Relaxed structures from a DFT study of Te on As's site at the coherent twin boundary on (111) in InAs (F-43m)

They can include metastable forms and reference structures, such as a clean host or a free molecule. Learned potentials proposed many of the starting structures, and made any amorphous part.

A guest at one site (As119In120Te, charge +1), relaxed in r2SCAN:
240
Lattice="12.9594 -7.4821 0 0 14.9643 0 0 0 35.287" pbc="T T T"
As 6.478 -3.741 2.627
As 10.789 -3.735 2.616
As 4.322 -0.001 2.624
As 8.639 0.001 2.626
As 2.16 3.743 2.624
As 6.491 3.747 2.616
As 10.801 3.741 2.627
As -0.001 7.481 2.627
As 4.32 7.481 2.627
As 8.64 7.483 2.627
As 12.957 7.481 2.624
As 2.16 11.21 2.616
In 8.638 -4.988 3.501
In 12.948 -4.981 3.472
In 6.482 -1.248 3.5
In 10.799 -1.245 3.501
In 4.333 2.501 3.472
In 8.642 2.494 3.501
In 2.16 6.237 3.5
In 6.481 6.237 3.501
In 10.798 6.234 3.5
In -0.001 9.974 3.5
In 4.322 9.974 3.501
In 2.16 13.703 3.472
As 12.926 -4.969 6.128
As 4.354 2.512 6.127
As 2.161 13.678 6.127
As 8.637 -4.986 6.151
As 6.486 -1.251 6.152
As 10.796 -1.246 6.15
As 8.643 2.496 6.15
As 2.161 6.24 6.152
As 6.485 6.236 6.15
As 10.796 6.231 6.152
As 0.002 9.971 6.15
As 4.319 9.971 6.151
In 2.16 1.247 6.797
In 4.333 -2.502 7.031
In 8.644 -2.496 7.045
In 6.493 1.24 7.031
In 10.8 1.247 7.036
In 0.001 5.002 7.031
In 4.322 5.002 7.031
In 8.638 4.986 7.044
In 12.949 4.979 7.031
In 2.161 8.732 7.045
In 6.481 8.729 7.036
In 10.787 8.721 7.031
As 8.638 -2.494 9.701
As 12.952 -2.453 9.692
Te 2.162 1.244 9.7
As 6.523 1.232 9.691
As 10.801 1.245 9.692
As 4.33 5.03 9.691
As 8.644 4.988 9.7
As 12.927 4.957 9.691
As 2.162 8.725 9.701
As 6.482 8.727 9.692
As 10.76 8.715 9.692
As 4.354 12.439 9.691
In 6.488 -1.253 10.61
In 10.781 -1.232 10.595
In 8.667 2.501 10.596
In 12.955 2.466 10.595
In 2.161 6.243 10.61
In 10.792 6.23 10.61
In 6.501 6.251 10.596
In 4.327 9.948 10.596
In 8.616 9.983 10.596
In 12.764 -4.876 10.67
In 4.52 2.608 10.669
In 2.161 13.484 10.67
As 8.64 -4.989 13.236
As 6.492 -1.255 13.243
As 10.801 -1.247 13.236
As 8.643 2.493 13.236
As 2.162 6.245 13.243
As 6.483 6.235 13.236
As 10.791 6.228 13.243
As 0.001 9.974 13.236
As 4.322 9.974 13.236
As 12.951 -4.984 13.278
As 4.332 2.499 13.278
As 2.162 13.704 13.278
In 10.781 -3.73 14.147
In 4.34 -0.012 14.128
In 8.647 0.002 14.128
In 12.955 0.002 14.129
In 10.801 3.733 14.129
In 2.161 3.761 14.129
In 6.502 3.752 14.147
In 4.328 7.484 14.129
In 8.636 7.485 14.129
In 12.943 7.47 14.128
In 2.161 11.198 14.147
In 6.481 11.215 14.129
As 6.481 -3.743 16.766
As 10.797 -3.74 16.78
As 0.001 -0.001 16.766
As 4.321 -0.001 16.766
As 8.642 0 16.766
As 2.161 3.741 16.766
As 6.485 3.743 16.779
As 10.801 3.739 16.766
As 0.001 7.482 16.767
As 4.322 7.482 16.766
As 8.64 7.482 16.767
As 2.161 11.217 16.78
In 2.161 1.246 17.648
In 4.323 -2.496 17.651
In 8.636 -2.492 17.655
In 6.482 1.245 17.651
In 10.8 1.246 17.652
In 0.001 4.989 17.652
In 4.321 4.99 17.652
In 8.646 4.99 17.655
In 2.161 8.722 17.655
In 6.481 8.728 17.652
In 10.799 8.727 17.652
In -0.001 12.468 17.652
As 10.8 -6.236 20.291
As 4.32 -2.494 20.29
As 8.638 -2.493 20.293
As 2.16 1.247 20.287
As 6.479 1.247 20.29
As 10.8 1.247 20.29
As 0.001 4.988 20.291
As 4.319 4.988 20.29
As 8.641 4.989 20.293
As 2.16 8.727 20.293
As 6.48 8.729 20.291
As 0 12.471 20.29
In 8.639 -4.988 21.171
In 2.16 -1.247 21.17
In 6.478 -1.247 21.173
In 10.799 -1.247 21.171
In 0 2.494 21.17
In 4.319 2.494 21.17
In 8.639 2.494 21.171
In 2.16 6.234 21.173
In 6.479 6.235 21.171
In 10.8 6.235 21.173
In -0.001 9.976 21.171
In 4.319 9.976 21.171
As 8.639 -4.988 23.81
As 2.159 -1.246 23.81
As 6.478 -1.246 23.812
As 10.799 -1.247 23.81
As -0.001 2.494 23.81
As 4.318 2.494 23.81
As 8.638 2.494 23.81
As 2.159 6.235 23.812
As 6.478 6.235 23.81
As 10.799 6.236 23.812
As -0.001 9.977 23.81
As 4.319 9.977 23.81
In 6.478 -3.741 24.695
In 10.798 -3.741 24.694
In -0.001 0.001 24.695
In 4.318 0.001 24.695
In 8.638 0 24.694
In 12.958 0.001 24.695
In 2.158 3.741 24.695
In 6.478 3.741 24.694
In 10.798 3.741 24.694
In 4.318 7.483 24.694
In 8.638 7.482 24.695
In 2.158 11.224 24.694
As 6.479 -3.74 27.346
As 10.798 -3.74 27.346
As -0.001 0.001 27.347
As 4.318 0.001 27.346
As 8.639 0.001 27.346
As 12.958 0.001 27.346
As 2.159 3.742 27.347
As 6.478 3.742 27.346
As 10.798 3.742 27.346
As 4.319 7.483 27.346
As 8.638 7.483 27.346
As 2.159 11.225 27.346
In 8.639 -4.987 28.222
In 2.159 -1.246 28.223
In 6.479 -1.245 28.221
In 10.799 -1.246 28.222
In -0.001 2.495 28.223
In 4.319 2.495 28.223
In 8.639 2.495 28.222
In 2.159 6.236 28.221
In 6.479 6.237 28.222
In 10.799 6.236 28.221
In -0.001 9.978 28.222
In 4.319 9.978 28.222
As 8.638 -4.987 30.867
As 12.958 -4.987 30.868
As 2.158 -1.246 30.867
As 6.478 -1.246 30.865
As 10.798 -1.246 30.866
As 4.318 2.495 30.867
As 8.638 2.495 30.866
As 12.958 2.495 30.867
As 2.158 6.235 30.865
As 6.478 6.236 30.867
As 10.799 6.236 30.865
As 4.319 9.977 30.866
In 10.798 -6.234 31.74
In 4.319 -2.493 31.74
In 8.638 -2.492 31.739
In 2.159 1.248 31.742
In 6.479 1.248 31.74
In 10.798 1.248 31.742
In -0.001 4.989 31.74
In 4.318 4.99 31.74
In 8.64 4.99 31.739
In 12.958 4.989 31.74
In 2.159 8.729 31.739
In 6.479 8.73 31.742
As 10.798 -6.235 34.388
As 4.319 -2.494 34.388
As 8.636 -2.492 34.386
As 12.958 -2.493 34.388
As 2.159 1.248 34.39
As 6.48 1.247 34.388
As 10.799 1.248 34.39
As 4.319 4.989 34.388
As 8.642 4.99 34.386
As 2.159 8.726 34.386
As 6.479 8.73 34.39
As -0.001 12.47 34.388
In 12.958 -7.482 35.26
In 6.479 -3.741 35.263
In 10.796 -3.739 35.255
In 4.32 0 35.26
In 8.639 0.001 35.263
In 2.159 3.743 35.26
In 6.482 3.743 35.254
In 10.799 3.742 35.263
In -0.001 7.482 35.263
In 4.32 7.483 35.263
In 8.639 7.483 35.263
In 2.159 11.22 35.254

A guest at one site (As119In120Te, charge +1), relaxed in r2SCAN:
240
Lattice="12.9594 -7.4821 0 0 14.9643 0 0 0 35.287" pbc="T T T"
As 6.48 -3.741 2.626
As 10.8 -3.741 2.626
As 4.32 -0.04 2.603
As 8.653 -0.007 2.622
As 10.8 3.741 2.626
As 2.125 3.762 2.603
As 6.515 3.762 2.603
As 0 7.483 2.626
As 4.32 7.498 2.622
As 8.64 7.483 2.626
As 12.947 7.475 2.622
As 2.16 11.223 2.626
In 4.321 2.495 3.261
In 8.64 -4.988 3.504
In 12.948 -5.004 3.5
In 10.811 -1.253 3.516
In 6.501 -1.249 3.5
In 8.652 2.478 3.5
In 10.79 6.23 3.516
In 2.169 6.254 3.5
In 6.472 6.254 3.5
In 0.001 9.977 3.504
In 4.321 9.989 3.516
In 2.14 13.715 3.5
As 8.64 -4.987 6.15
As 12.919 -4.973 6.151
As 6.488 -1.29 6.15
As 10.804 -1.248 6.162
Te 4.321 2.495 6.155
As 8.681 2.509 6.151
As 10.797 6.234 6.162
As 2.127 6.264 6.151
As 6.514 6.264 6.151
As 0.001 9.977 6.15
As 4.321 9.981 6.163
As 2.153 13.675 6.151
In 8.659 -2.511 7.06
In 12.953 -2.489 7.081
In 1.964 1.134 7.132
In 6.679 1.133 7.132
In 10.826 1.241 7.06
In 8.648 4.993 7.081
In 12.942 4.971 7.06
In 4.321 5.218 7.132
In 10.776 8.723 7.06
In 2.154 8.755 7.06
In 6.487 8.755 7.06
In 4.321 12.462 7.081
As 4.32 -2.493 9.724
As 8.644 -2.497 9.709
As 2.143 1.237 9.75
As 6.498 1.237 9.75
As 10.805 1.245 9.709
As 0.001 4.988 9.724
As 4.32 5.009 9.749
As 8.639 4.988 9.724
As 12.955 4.985 9.71
As 2.16 8.735 9.709
As 6.481 8.735 9.709
As 10.795 8.727 9.709
In 8.64 -4.988 10.602
In 12.938 -4.984 10.617
In 6.487 -1.268 10.617
In 10.797 -1.245 10.603
In 4.32 2.494 10.581
In 8.661 2.499 10.617
In 10.802 6.237 10.603
In 2.145 6.252 10.617
In 6.494 6.252 10.617
In 0 9.976 10.602
In 4.32 9.973 10.603
In 2.153 13.696 10.617
As 8.64 -4.988 13.239
As 10.8 -1.247 13.24
As 4.32 2.494 13.222
As 10.8 6.235 13.24
As 0 9.977 13.239
As 4.32 9.977 13.24
As 12.955 -4.988 13.25
As 6.483 -1.251 13.25
As 8.645 2.494 13.25
As 2.158 6.24 13.25
As 6.482 6.24 13.25
As 2.158 13.714 13.25
In 10.795 -3.739 14.128
In 4.32 0.001 14.119
In 8.643 -0.002 14.128
In 12.955 0.003 14.128
In 2.161 3.741 14.119
In 6.479 3.741 14.119
In 10.804 3.743 14.128
In 4.32 7.486 14.128
In 8.644 7.485 14.128
In 12.956 7.48 14.128
In 2.16 11.218 14.128
In 6.48 11.218 14.128
As 6.48 -3.742 16.766
As 10.799 -3.741 16.766
As 0 0 16.766
As 4.32 0.002 16.759
As 8.64 0 16.766
As 2.162 3.74 16.759
As 6.478 3.74 16.759
As 10.801 3.741 16.766
As -0.001 7.483 16.766
As 4.32 7.483 16.766
As 8.64 7.483 16.766
As 2.16 11.222 16.766
In 10.799 -6.235 17.647
In 4.32 -2.493 17.642
In 8.639 -2.494 17.647
In 2.16 1.247 17.643
In 6.479 1.247 17.643
In 10.799 1.247 17.647
In 0.001 4.987 17.642
In 4.32 4.987 17.643
In 8.638 4.987 17.642
In 2.159 8.729 17.647
In 6.48 8.729 17.647
In 0 12.47 17.647
As 10.799 -6.235 20.287
As 4.32 -2.493 20.283
As 8.639 -2.494 20.287
As 2.16 1.247 20.284
As 6.479 1.247 20.284
As 10.799 1.247 20.287
As 0.001 4.987 20.283
As 4.32 4.987 20.284
As 8.638 4.987 20.283
As 2.16 8.729 20.287
As 6.479 8.729 20.287
As 0 12.47 20.287
In 8.639 -4.988 21.165
In 2.16 -1.247 21.163
In 6.478 -1.247 21.163
In 10.8 -1.248 21.163
In 0 2.494 21.163
In 4.319 2.494 21.164
In 8.638 2.494 21.163
In 2.159 6.234 21.163
In 6.479 6.234 21.163
In 10.798 6.234 21.163
In -0.001 9.976 21.165
In 4.319 9.977 21.163
As 8.639 -4.988 23.807
As 2.16 -1.247 23.805
As 6.479 -1.247 23.805
As 10.799 -1.248 23.805
As 0 2.494 23.805
As 4.319 2.494 23.806
As 8.639 2.494 23.805
As 2.159 6.234 23.805
As 6.479 6.234 23.805
As 10.798 6.235 23.805
As -0.001 9.976 23.807
As 4.319 9.976 23.805
In 6.479 -3.741 24.688
In 10.799 -3.742 24.688
In -0.001 0 24.686
In 4.319 0 24.688
In 8.638 0 24.686
In 2.159 3.74 24.688
In 6.478 3.74 24.688
In 10.798 3.74 24.688
In -0.001 7.481 24.688
In 4.319 7.482 24.686
In 8.638 7.481 24.688
In 2.159 11.223 24.688
As 6.48 -3.741 27.342
As 10.799 -3.741 27.342
As 0.001 0 27.339
As 4.32 0 27.342
As 8.639 0 27.339
As 2.16 3.741 27.342
As 6.479 3.741 27.342
As 10.799 3.741 27.342
As 0 7.482 27.342
As 4.32 7.481 27.339
As 8.64 7.482 27.342
As 2.16 11.223 27.342
In 8.64 -4.988 28.216
In 2.16 -1.247 28.215
In 6.48 -1.247 28.215
In 10.798 -1.246 28.214
In 0 2.494 28.215
In 4.32 2.494 28.217
In 8.64 2.494 28.215
In 2.16 6.236 28.215
In 6.48 6.236 28.215
In 10.801 6.236 28.214
In 0 9.976 28.216
In 4.32 9.975 28.214
As 8.639 -4.988 30.862
As 2.159 -1.248 30.862
As 6.48 -1.248 30.862
As 10.796 -1.245 30.859
As -0.001 2.494 30.862
As 4.32 2.494 30.864
As 8.64 2.494 30.862
As 2.159 6.236 30.862
As 6.48 6.236 30.862
As 10.803 6.237 30.859
As 0 9.976 30.862
As 4.32 9.972 30.859
In 10.799 -6.234 31.736
In 8.639 -2.495 31.736
In 12.956 -2.492 31.727
In 2.159 1.247 31.734
In 6.481 1.247 31.734
In 10.8 1.248 31.736
In 4.32 4.989 31.734
In 8.644 4.99 31.727
In 2.159 8.729 31.736
In 6.481 8.729 31.736
In 0.001 12.47 31.736
In 4.32 12.466 31.727
As 10.799 -6.234 34.386
As 8.639 -2.495 34.386
As 12.948 -2.487 34.375
As 2.159 1.246 34.385
As 6.481 1.246 34.385
As 10.8 1.248 34.386
As 4.32 4.99 34.385
As 8.651 4.995 34.375
As 2.159 8.729 34.386
As 6.481 8.729 34.386
As 0.001 12.469 34.386
As 4.32 12.457 34.375
In 4.32 -0.015 35.234
In 2.147 3.749 35.234
In 6.494 3.749 35.234
In 6.481 -3.742 35.262
In 10.799 -3.741 35.262
In 8.643 -0.001 35.256
In 10.802 3.741 35.262
In 0 7.484 35.262
In 4.32 7.486 35.256
In 8.641 7.484 35.262
In 12.957 7.481 35.256
In 2.159 11.222 35.262

A guest at one site (As119In120Te, charge +1), relaxed in r2SCAN:
240
Lattice="12.9594 -7.4821 0 0 14.9643 0 0 0 35.287" pbc="T T T"
As 10.798 -3.74 2.627
As 0.002 0 2.627
As 4.321 0 2.629
As 8.641 0 2.627
As 12.958 0.001 2.626
As 2.162 3.74 2.629
As 6.48 3.74 2.629
As 10.803 3.742 2.626
As 4.321 7.481 2.627
As 8.643 7.483 2.626
As 2.161 11.22 2.626
As 6.481 11.22 2.626
In 8.641 -4.988 3.504
In 12.958 -4.987 3.496
In 6.482 -1.25 3.496
In 10.8 -1.247 3.502
In 4.321 2.494 3.505
In 8.644 2.495 3.496
In 2.159 6.237 3.496
In 6.484 6.237 3.496
In 10.802 6.236 3.501
In 0.002 9.976 3.504
In 4.321 9.975 3.501
In 2.161 13.714 3.496
As 12.952 -4.985 6.144
As 6.482 -1.255 6.144
As 8.648 2.497 6.144
As 2.154 6.241 6.144
As 6.487 6.241 6.144
As 2.159 13.709 6.144
As 8.641 -4.988 6.153
As 10.798 -1.246 6.151
As 4.321 2.494 6.159
As 10.802 6.236 6.15
As 0.001 9.976 6.153
As 4.321 9.974 6.15
In 10.799 -6.236 7.033
In 4.321 -2.496 7.025
In 8.643 -2.495 7.033
In 2.148 1.24 7.005
In 6.494 1.24 7.005
In 10.803 1.247 7.033
In -0.001 4.99 7.025
In 4.321 5.004 7.005
In 8.643 4.99 7.025
In 2.161 8.732 7.033
In 6.481 8.732 7.033
In -0.001 12.469 7.032
As 10.799 -6.234 9.693
As 8.638 -2.494 9.693
As 12.947 -2.486 9.687
As 2.123 1.227 9.67
As 6.515 1.227 9.671
As 10.799 1.248 9.693
As 4.319 5.03 9.671
As 8.652 4.996 9.687
As 2.158 8.729 9.693
As 6.48 8.729 9.693
As 0 12.47 9.693
As 4.319 12.456 9.686
In 4.319 2.494 10.326
In 8.639 -4.988 10.571
In 12.947 -4.971 10.566
In 6.47 -1.266 10.566
In 10.789 -1.241 10.579
In 8.65 2.511 10.566
In 2.139 6.237 10.567
In 6.5 6.237 10.566
In 10.809 6.241 10.579
In -0.001 9.976 10.571
In 4.319 9.965 10.579
In 2.168 13.699 10.566
As 8.639 -4.987 13.218
As 12.918 -5 13.217
As 6.511 -1.276 13.217
As 10.796 -1.245 13.225
Te 4.319 2.495 13.221
As 8.68 2.482 13.217
As 10.801 6.237 13.225
As 2.15 6.278 13.217
As 6.488 6.278 13.217
As -0.001 9.977 13.217
As 4.319 9.974 13.225
As 2.127 13.689 13.216
In 10.773 -3.732 14.121
In 8.646 -0.004 14.134
In 12.938 0.018 14.121
In 10.824 3.75 14.121
In 4.319 7.492 14.134
In 8.659 7.5 14.121
In 12.95 7.478 14.134
In 2.154 11.197 14.121
In 6.484 11.197 14.121
In 4.319 -0.226 14.195
In 1.963 3.855 14.195
In 6.676 3.855 14.196
As 6.479 -3.742 16.762
As 10.798 -3.74 16.762
As 4.319 -0.011 16.804
As 8.649 -0.005 16.768
As 12.958 0.001 16.762
As 2.149 3.747 16.805
As 6.488 3.747 16.805
As 10.8 3.742 16.762
As 4.319 7.494 16.768
As 8.64 7.483 16.762
As 12.949 7.477 16.768
As 2.159 11.222 16.762
In 10.793 -6.231 17.654
In 8.638 -2.501 17.654
In 12.938 -2.482 17.674
In 2.14 1.236 17.655
In 6.498 1.236 17.655
In 10.804 1.251 17.655
In 4.318 5.011 17.655
In 8.658 5 17.674
In 2.152 8.732 17.654
In 6.485 8.732 17.655
In 4.319 12.447 17.674
In 0 12.463 17.654
As 10.798 -6.235 20.292
As 8.639 -2.495 20.292
As 12.954 -2.492 20.306
As 2.159 1.246 20.292
As 6.48 1.247 20.292
As 10.8 1.247 20.292
As 4.319 4.988 20.292
As 8.644 4.99 20.306
As 2.158 8.729 20.292
As 6.48 8.729 20.292
As 0 12.469 20.292
As 4.319 12.465 20.306
In 8.639 -4.989 21.178
In 12.957 -4.99 21.178
In 6.481 -1.249 21.177
In 10.793 -1.244 21.182
In 4.319 2.494 21.174
In 8.641 2.492 21.177
In 2.159 6.237 21.178
In 6.479 6.237 21.178
In 10.804 6.238 21.182
In -0.001 9.976 21.178
In 4.319 9.969 21.181
In 2.157 13.716 21.177
As 8.639 -4.989 23.815
As 2.159 -1.248 23.815
As 6.48 -1.248 23.815
As 10.798 -1.247 23.818
As 0 2.493 23.815
As 4.32 2.493 23.812
As 8.639 2.493 23.815
As 2.16 6.234 23.815
As 6.479 6.234 23.815
As 10.801 6.235 23.818
As 0 9.975 23.815
As 4.32 9.973 23.818
In 6.479 -3.742 24.701
In 10.799 -3.742 24.701
In 0.001 -0.001 24.704
In 4.319 -0.001 24.7
In 8.638 -0.001 24.704
In 2.16 3.74 24.7
In 6.479 3.74 24.7
In 10.799 3.74 24.701
In 0 7.481 24.701
In 4.319 7.48 24.704
In 8.639 7.481 24.701
In 2.159 11.222 24.701
As 4.321 -0.001 27.349
As 2.161 3.74 27.35
As 6.48 3.74 27.35
As 6.481 -3.742 27.351
As 10.801 -3.742 27.351
As 0.001 -0.001 27.353
As 8.64 -0.001 27.353
As 10.8 3.74 27.351
As 0.001 7.481 27.351
As 4.321 7.481 27.353
As 8.64 7.481 27.351
As 2.161 11.222 27.351
In 8.641 -4.989 28.229
In 2.162 -1.248 28.229
In 6.48 -1.248 28.229
In 10.801 -1.248 28.229
In 0.002 2.494 28.229
In 4.321 2.493 28.228
In 8.641 2.494 28.229
In 2.161 6.234 28.229
In 6.481 6.233 28.229
In 10.801 6.234 28.229
In 0.001 9.975 28.229
In 4.321 9.976 28.229
As 8.641 -4.989 30.871
As 2.162 -1.248 30.871
As 6.48 -1.248 30.871
As 10.801 -1.248 30.871
As 0.001 2.493 30.871
As 4.321 2.493 30.87
As 8.64 2.493 30.871
As 2.161 6.233 30.871
As 6.481 6.233 30.871
As 10.8 6.234 30.871
As 0.001 9.975 30.871
As 4.321 9.975 30.871
In 10.801 -6.236 31.746
In 4.321 -2.495 31.748
In 8.641 -2.495 31.746
In 2.162 1.246 31.747
In 6.481 1.246 31.747
In 10.801 1.246 31.746
In 0.001 4.987 31.749
In 4.321 4.987 31.747
In 8.641 4.987 31.748
In 2.161 8.728 31.746
In 6.481 8.728 31.746
In 0.002 12.469 31.746
As 10.801 -6.235 34.392
As 4.321 -2.495 34.394
As 8.64 -2.495 34.391
As 2.161 1.246 34.392
As 6.481 1.246 34.392
As 10.8 1.247 34.391
As 0.002 4.987 34.394
As 4.321 4.987 34.393
As 8.641 4.987 34.394
As 2.161 8.727 34.391
As 6.481 8.727 34.391
As 0.002 12.469 34.391
In 6.481 -3.743 35.266
In 10.8 -3.741 35.266
In 0.002 -0.001 35.266
In 4.322 0 35.268
In 8.641 -0.001 35.266
In 2.162 3.74 35.268
In 6.481 3.74 35.268
In 10.802 3.741 35.266
In 0.001 7.482 35.266
In 4.321 7.481 35.266
In 8.642 7.482 35.266
In 2.162 11.221 35.266

A guest at one site (As119In120Te, charge +1), relaxed in r2SCAN:
240
Lattice="12.9594 -7.4821 0 0 14.9643 0 0 0 35.287" pbc="T T T"
As 6.482 -3.743 2.635
As 10.767 -3.713 2.625
Te 0.001 0.001 2.634
As 4.36 0.012 2.626
As 8.64 0 2.626
As 6.476 3.739 2.634
As 10.79 3.698 2.626
As 2.191 3.769 2.625
As 0 7.484 2.635
As 4.32 7.482 2.627
As 8.599 7.494 2.626
As 2.169 11.18 2.625
In 8.631 -4.984 3.544
In 6.505 -1.256 3.53
In 10.794 -1.221 3.53
In 4.327 2.498 3.544
In 8.619 2.476 3.53
In 6.454 6.226 3.53
In 2.166 6.261 3.53
In 0 9.966 3.544
In 4.34 9.958 3.53
In -0.001 2.723 3.606
In 10.604 6.121 3.604
In 2.357 13.602 3.605
As 8.629 -4.982 6.177
As 2.17 -1.253 6.212
As 6.481 -1.248 6.17
As 10.799 -1.246 6.17
As 0 2.505 6.213
As 4.331 2.5 6.177
As 8.639 2.493 6.17
As 2.16 6.236 6.17
As 6.479 6.234 6.17
As 10.79 6.229 6.212
As 0 9.964 6.177
As 4.321 9.975 6.17
In 10.781 -6.224 7.068
In 4.341 -2.506 7.087
In 8.641 -2.486 7.069
In 6.486 1.242 7.069
In 10.793 1.244 7.068
In 2.18 1.258 7.068
In 0 5.012 7.087
In 4.319 4.996 7.069
In 8.62 4.977 7.088
In 2.167 8.726 7.068
In 6.474 8.725 7.069
In 0 12.448 7.069
As 10.8 -6.235 9.714
As 4.326 -2.497 9.728
As 8.642 -2.493 9.715
As 2.16 1.247 9.713
As 6.48 1.245 9.715
As 10.799 1.249 9.715
As 0.001 4.995 9.728
As 4.318 4.989 9.715
As 8.635 4.985 9.728
As 2.162 8.731 9.715
As 6.481 8.727 9.715
As 0.001 12.471 9.714
In 8.639 -4.988 10.598
In 2.162 -1.247 10.597
In 6.485 -1.246 10.604
In 10.797 -1.242 10.604
In 0 2.496 10.597
In 4.321 2.494 10.598
In 8.638 2.489 10.604
In 2.163 6.24 10.604
In 6.475 6.236 10.604
In 10.798 6.235 10.597
In 0 9.976 10.598
In 4.322 9.972 10.604
As 8.641 -4.987 13.236
As 2.161 -1.246 13.235
As 6.482 -1.246 13.241
As 10.8 -1.245 13.241
As 0.001 2.495 13.235
As 4.321 2.495 13.236
As 8.64 2.494 13.241
As 2.162 6.237 13.241
As 6.479 6.236 13.241
As 10.801 6.236 13.235
As 0.001 9.978 13.236
As 4.322 9.976 13.241
In 6.481 -3.741 14.119
In 10.8 -3.74 14.117
In 0.001 0.001 14.116
In 4.321 0.001 14.117
In 8.641 0.001 14.123
In 2.161 3.742 14.117
In 6.48 3.741 14.119
In 10.8 3.742 14.117
In 0.001 7.484 14.118
In 4.321 7.483 14.123
In 8.641 7.483 14.117
In 2.161 11.224 14.117
As 6.481 -3.74 16.759
As 10.801 -3.74 16.758
As 0.001 0.001 16.758
As 4.321 0.001 16.758
As 8.641 0.001 16.763
As 2.161 3.742 16.758
As 6.48 3.742 16.759
As 10.801 3.743 16.758
As 0.001 7.484 16.759
As 4.321 7.483 16.763
As 8.641 7.483 16.758
As 2.161 11.225 16.758
In 10.801 -6.234 17.637
In 4.321 -2.493 17.637
In 8.641 -2.494 17.638
In 2.161 1.248 17.637
In 6.48 1.248 17.638
In 10.801 1.249 17.638
In 0.001 4.989 17.637
In 4.32 4.988 17.638
In 8.64 4.989 17.637
In 2.16 8.731 17.638
In 6.482 8.73 17.638
In 0.001 12.471 17.637
As 10.8 -6.234 20.28
As 4.321 -2.493 20.28
As 8.641 -2.494 20.281
As 2.161 1.248 20.28
As 6.48 1.248 20.281
As 10.801 1.248 20.281
As 0.001 4.989 20.28
As 4.321 4.988 20.281
As 8.641 4.989 20.28
As 2.16 8.73 20.281
As 6.481 8.73 20.281
As 0.001 12.471 20.28
In 8.641 -4.988 21.158
In 2.16 -1.246 21.156
In 6.48 -1.246 21.156
In 10.8 -1.246 21.156
In 0.001 2.495 21.156
In 4.32 2.494 21.158
In 8.64 2.495 21.156
In 2.16 6.236 21.156
In 6.48 6.236 21.156
In 10.8 6.236 21.156
In 0 9.977 21.158
In 4.32 9.977 21.156
As 8.64 -4.987 23.802
As 2.16 -1.246 23.801
As 6.48 -1.246 23.8
As 10.799 -1.247 23.8
As 0 2.494 23.801
As 4.32 2.495 23.802
As 8.64 2.494 23.8
As 2.161 6.235 23.8
As 6.48 6.236 23.8
As 10.8 6.236 23.801
As 0 9.976 23.802
As 4.32 9.976 23.8
In 6.478 -3.74 24.679
In 10.8 -3.741 24.68
In 0 0 24.681
In 4.32 0 24.681
In 8.64 0 24.681
In 2.16 3.742 24.68
In 6.481 3.742 24.679
In 10.799 3.741 24.681
In 0 7.481 24.679
In 4.32 7.482 24.681
In 8.639 7.482 24.681
In 2.16 11.224 24.681
As 6.476 -3.739 27.335
As 10.799 -3.74 27.337
As 0 0 27.338
As 4.321 0 27.337
As 8.64 0 27.337
As 2.161 3.742 27.337
As 6.484 3.743 27.335
As 10.8 3.741 27.337
As 0 7.478 27.335
As 4.32 7.482 27.337
As 8.639 7.482 27.337
As 2.16 11.223 27.337
In 8.637 -4.986 28.202
In 2.161 -1.247 28.208
In 6.481 -1.246 28.211
In 10.799 -1.247 28.211
In 0.001 2.495 28.208
In 4.324 2.497 28.202
In 8.641 2.494 28.211
In 2.161 6.235 28.211
In 6.48 6.236 28.211
In 10.799 6.235 28.208
In 0.001 9.972 28.202
In 4.32 9.976 28.211
As 8.628 -4.982 30.85
As 4.331 2.5 30.85
As 0 9.963 30.85
As 2.161 -1.248 30.858
As 6.48 -1.246 30.86
As 10.798 -1.247 30.86
As 0 2.495 30.858
As 8.64 2.492 30.86
As 2.161 6.235 30.86
As 6.478 6.236 30.86
As 10.798 6.234 30.858
As 4.319 9.974 30.86
In 10.786 -6.228 31.708
In 4.322 -2.496 31.729
In 8.639 -2.493 31.736
In 6.481 1.246 31.736
In 10.798 1.246 31.736
In 2.173 1.254 31.708
In 0 4.991 31.728
In 4.32 4.989 31.736
In 8.637 4.986 31.729
In 2.161 8.728 31.736
In 6.478 8.728 31.736
In 0 12.455 31.708
As 10.764 -6.216 34.364
As 4.332 -2.502 34.381
As 8.64 -2.494 34.387
As 6.479 1.246 34.387
As 10.798 1.246 34.387
As 2.194 1.266 34.364
As 0 5.002 34.381
As 4.319 4.988 34.387
As 8.627 4.98 34.382
As 2.16 8.728 34.387
As 6.479 8.728 34.387
As 0 12.429 34.364
In 0 -0.001 35.026
In 6.489 -3.747 35.275
In 10.808 -3.723 35.261
In 4.331 -0.017 35.261
In 8.639 0 35.266
In 6.47 3.735 35.275
In 10.779 3.739 35.261
In 2.151 3.759 35.261
In 0 7.493 35.275
In 4.32 7.482 35.266
In 8.628 7.465 35.261
In 2.18 11.221 35.261
